Relaxed structures from a DFT study of Ru(EtCp)2 adsorbed on Al-terminated RuAl(100) precovered with 1.2 (EtCp) per nm²

They can include metastable forms and reference structures, such as a clean host or a free molecule. Learned potentials proposed many of the starting structures, and made any amorphous part.

A slab (Al72C28H36Ru55), relaxed in rev-vdW-DF2 with the first 72 atoms held:
191
Lattice="12.6974 0 0 0 12.6974 0 0 0 32.5" pbc="T T F"
Al 0 0 6
Al 4.232 0 6
Al 8.465 0 6
Al 2.116 2.116 6
Al 6.349 2.116 6
Al 10.581 2.116 6
Al 0 4.232 6
Al 4.232 4.232 6
Al 8.465 4.232 6
Al 2.116 6.349 6
Al 6.349 6.349 6
Al 10.581 6.349 6
Al 0 8.465 6
Al 4.232 8.465 6
Al 8.465 8.465 6
Al 2.116 10.581 6
Al 6.349 10.581 6
Al 10.581 10.581 6
Ru 2.116 0 7.496
Ru 6.349 0 7.496
Ru 10.581 0 7.496
Ru 0 2.116 7.496
Ru 4.232 2.116 7.496
Ru 8.465 2.116 7.496
Ru 2.116 4.232 7.496
Ru 6.349 4.232 7.496
Ru 10.581 4.232 7.496
Ru 0 6.349 7.496
Ru 4.232 6.349 7.496
Ru 8.465 6.349 7.496
Ru 2.116 8.465 7.496
Ru 6.349 8.465 7.496
Ru 10.581 8.465 7.496
Ru 0 10.581 7.496
Ru 4.232 10.581 7.496
Ru 8.465 10.581 7.496
Al 0 0 8.993
Al 4.232 0 8.993
Al 8.465 0 8.993
Al 2.116 2.116 8.993
Al 6.349 2.116 8.993
Al 10.581 2.116 8.993
Al 0 4.232 8.993
Al 4.232 4.232 8.993
Al 8.465 4.232 8.993
Al 2.116 6.349 8.993
Al 6.349 6.349 8.993
Al 10.581 6.349 8.993
Al 0 8.465 8.993
Al 4.232 8.465 8.993
Al 8.465 8.465 8.993
Al 2.116 10.581 8.993
Al 6.349 10.581 8.993
Al 10.581 10.581 8.993
Ru 2.116 0 10.489
Ru 6.349 0 10.489
Ru 10.581 0 10.489
Ru 0 2.116 10.489
Ru 4.232 2.116 10.489
Ru 8.465 2.116 10.489
Ru 2.116 4.232 10.489
Ru 6.349 4.232 10.489
Ru 10.581 4.232 10.489
Ru 0 6.349 10.489
Ru 4.232 6.349 10.489
Ru 8.465 6.349 10.489
Ru 2.116 8.465 10.489
Ru 6.349 8.465 10.489
Ru 10.581 8.465 10.489
Ru 0 10.581 10.489
Ru 4.232 10.581 10.489
Ru 8.465 10.581 10.489
Al 4.24 0.004 11.961
Al 8.466 0.017 11.959
Al 2.129 2.119 11.959
Al 6.344 2.112 11.973
Al 10.565 2.118 11.953
Al 0.002 4.242 11.951
Al 4.233 4.223 11.959
Al 8.462 4.24 11.971
Al 2.111 6.343 11.956
Al 6.358 6.345 11.96
Al 10.574 6.353 11.963
Al 4.235 8.468 11.954
Al 8.47 8.452 11.965
Al 12.691 8.476 11.968
Al 2.114 10.577 11.963
Al 6.339 10.582 11.956
Al 10.596 10.576 11.958
Al 0.003 12.683 11.959
Ru 2.111 0.008 13.498
Ru 10.602 0.001 13.516
Ru 0.005 2.107 13.461
Ru 2.116 4.218 13.539
Ru 6.345 4.233 13.534
Ru 10.58 4.234 13.522
Ru 0 6.343 13.534
Ru 4.229 6.343 13.511
Ru 2.119 8.459 13.524
Ru 6.363 8.468 13.517
Ru 10.564 8.47 13.543
Ru 4.262 10.574 13.54
Ru 8.455 10.575 13.46
Ru 6.355 12.681 13.541
Ru 4.202 2.116 13.568
Ru 8.472 2.111 13.572
Ru 8.461 6.386 13.578
Ru 12.693 10.614 13.579
Al 6.335 2.104 14.776
Al 10.632 2.105 14.779
Al -0.001 4.192 14.77
Al 4.224 4.235 14.791
Al 8.467 4.25 14.78
Al 2.114 6.339 14.779
Al 6.336 6.364 14.779
Al 10.584 6.354 14.781
Al 4.245 8.456 14.764
Al 12.692 8.473 14.762
Al 2.137 10.595 14.754
Al 10.539 10.596 14.78
Al 8.491 12.647 14.779
Al 4.217 12.687 14.762
Al 0.022 0.064 14.909
Al 2.039 2.096 14.888
Al 8.456 8.554 14.938
Al 6.405 10.563 14.869
C 0.495 0.52 17.133
H 6.279 0.316 17.176
C 1.455 1.608 17.182
C 8.203 9.077 17.154
H 12.619 9.748 17.205
H 2.533 1.471 17.305
C 6.964 9.827 17.289
H 0.759 12.168 17.289
H 10.786 4.161 17.379
H 8.266 8.01 17.395
H 5.977 9.368 17.36
C 9.256 10.009 17.439
C 11.931 1.076 17.489
C 0.745 2.776 17.549
H 10.954 7.712 17.503
H 10.314 9.763 17.536
H 4.441 11.305 17.46
H 11.009 0.503 17.578
C 7.272 11.162 17.62
H 9.225 2.216 17.693
C 12.068 2.461 17.72
H 1.191 3.76 17.706
C 8.696 11.271 17.66
H 11.895 6.258 17.811
H 9.24 12.181 17.917
C 0.457 9.225 18
C 6.326 12.266 17.995
C 10.992 3.413 18.169
C 11.524 7.186 18.289
H 2.298 10.501 18.275
C 4.909 11.804 18.326
C 9.676 2.736 18.555
C 1.709 9.635 18.569
H 4.274 12.658 18.606
C 0.02 8.021 18.659
H 6.757 0.107 18.858
H 8.945 3.478 18.909
H 11.374 3.99 19.029
H 9.781 6.164 19.097
H 4.904 11.089 19.164
H 9.825 1.997 19.359
C 10.588 6.829 19.442
C 1.016 7.701 19.645
C 2.055 8.689 19.587
H 2.086 12.518 19.678
H 10.133 7.738 19.861
H 11.788 12.381 19.852
Ru 0.164 9.661 20.119
H 1.001 1.118 20.204
H 2.95 8.713 20.205
H 10.011 10.367 20.195
H 11.125 6.316 20.254
H 0.993 6.841 20.312
C 1.82 0.46 20.531
C 11.879 11.566 20.567
C 10.939 10.497 20.748
H 2.684 1.099 20.768
C 0.269 11.381 21.49
C 1.423 12.309 21.736
C 11.441 9.642 21.782
H 2.286 11.715 22.081
H 10.961 8.742 22.158
C 12.688 10.183 22.233
H 1.156 0.277 22.578
H 0.622 9.769 23.016

A slab (Al72C14H18Ru54), relaxed in rev-vdW-DF2 with the first 72 atoms held:
158
Lattice="12.6974 0 0 0 12.6974 0 0 0 32.5" pbc="T T F"
Al 0 0 6
Al 4.233 0 6
Al 8.465 0 6
Al 2.116 2.116 6
Al 6.349 2.116 6
Al 10.581 2.116 6
Al 0 4.233 6
Al 4.233 4.233 6
Al 8.465 4.233 6
Al 2.116 6.349 6
Al 6.349 6.349 6
Al 10.581 6.349 6
Al 0 8.465 6
Al 4.233 8.465 6
Al 8.465 8.465 6
Al 2.116 10.581 6
Al 6.349 10.581 6
Al 10.581 10.581 6
Ru 2.116 0 7.496
Ru 6.349 0 7.496
Ru 10.581 0 7.496
Ru 0 2.116 7.496
Ru 4.233 2.116 7.496
Ru 8.465 2.116 7.496
Ru 2.116 4.233 7.496
Ru 6.349 4.233 7.496
Ru 10.581 4.233 7.496
Ru 0 6.349 7.496
Ru 4.233 6.349 7.496
Ru 8.465 6.349 7.496
Ru 2.116 8.465 7.496
Ru 6.349 8.465 7.496
Ru 10.581 8.465 7.496
Ru 0 10.581 7.496
Ru 4.233 10.581 7.496
Ru 8.465 10.581 7.496
Al 0 0 8.993
Al 4.233 0 8.993
Al 8.465 0 8.993
Al 2.116 2.116 8.993
Al 6.349 2.116 8.993
Al 10.581 2.116 8.993
Al 0 4.233 8.993
Al 4.233 4.233 8.993
Al 8.465 4.233 8.993
Al 2.116 6.349 8.993
Al 6.349 6.349 8.993
Al 10.581 6.349 8.993
Al 0 8.465 8.993
Al 4.233 8.465 8.993
Al 8.465 8.465 8.993
Al 2.116 10.581 8.993
Al 6.349 10.581 8.993
Al 10.581 10.581 8.993
Ru 2.116 0 10.489
Ru 6.349 0 10.489
Ru 10.581 0 10.489
Ru 0 2.116 10.489
Ru 4.233 2.116 10.489
Ru 8.465 2.116 10.489
Ru 2.116 4.233 10.489
Ru 6.349 4.233 10.489
Ru 10.581 4.233 10.489
Ru 0 6.349 10.489
Ru 4.233 6.349 10.489
Ru 8.465 6.349 10.489
Ru 2.116 8.465 10.489
Ru 6.349 8.465 10.489
Ru 10.581 8.465 10.489
Ru 0 10.581 10.489
Ru 4.233 10.581 10.489
Ru 8.465 10.581 10.489
Al 8.475 4.229 11.95
Al 6.347 6.36 11.949
Al 8.457 0.001 11.976
Al 2.115 2.141 11.969
Al 6.351 2.097 11.969
Al 10.578 2.115 11.964
Al 0.007 4.235 11.969
Al 4.214 4.236 11.963
Al 2.118 6.338 11.972
Al 10.586 6.346 11.953
Al 0.003 8.47 11.96
Al 4.233 8.462 11.963
Al 8.462 8.468 11.953
Al 2.115 10.556 11.957
Al 6.35 10.593 11.97
Al 10.587 10.586 11.961
Al 4.259 12.694 11.97
Al 12.672 12.695 11.963
Ru 2.111 -0.001 13.399
Ru 10.606 -0.001 13.548
Ru 0.021 2.1 13.504
Ru 4.219 2.103 13.488
Ru 8.447 2.121 13.531
Ru 6.341 4.223 13.45
Ru 10.567 4.237 13.539
Ru 4.239 6.332 13.538
Ru 8.469 6.349 13.522
Ru 12.695 6.346 13.535
Ru 2.117 8.477 13.538
Ru 6.353 8.457 13.539
Ru 10.579 8.465 13.519
Ru 0.026 10.608 13.546
Ru 4.218 10.601 13.514
Ru 8.464 10.581 13.531
Ru 6.314 0.034 13.596
Ru 2.142 4.198 13.584
Al 8.464 0.013 14.774
Al 10.594 2.115 14.759
Al 0.007 4.199 14.768
Al 8.409 4.229 14.786
Al 2.123 6.341 14.768
Al 6.356 6.296 14.77
Al 10.579 6.352 14.785
Al 0.001 8.483 14.762
Al 4.23 8.479 14.76
Al 8.467 8.462 14.781
Al 6.324 10.595 14.772
Al 10.599 10.585 14.77
Al 6.303 2.184 14.918
Al 4.293 4.184 14.864
Al 2.137 10.64 14.884
Al 0.07 0.034 14.968
Al 4.151 0.028 14.969
Al 2.131 2.05 14.992
C 2.112 1.135 16.835
C 3.294 0.099 16.86
C 0.831 0.256 16.94
C 6.085 2.651 17.106
H 4.535 6.755 17.184
H 12.196 10.447 17.192
C 2.64 11.489 17.185
H 6.045 1.582 17.339
C 4.925 3.515 17.259
H 3.903 3.146 17.357
C 7.227 3.473 17.385
H 2.556 5.2 17.441
H 1.412 8.767 17.406
C 1.271 11.623 17.352
H 0.002 0.676 17.532
H 8.255 3.112 17.455
H 3.202 10.607 17.505
H 4.069 0.35 17.607
C 5.367 4.811 17.593
C 6.796 4.783 17.621
H 2.172 1.815 17.706
H 7.437 5.632 17.864
C 0.33 10.598 17.911
C 4.521 5.99 17.987
C 3.068 5.645 18.312
C 0.945 9.251 18.282
H 2.507 6.545 18.604
H 0.178 8.566 18.673
H 12.551 11.051 18.8
H 4.995 6.474 18.859
H 3.005 4.917 19.134
H 1.723 9.364 19.052
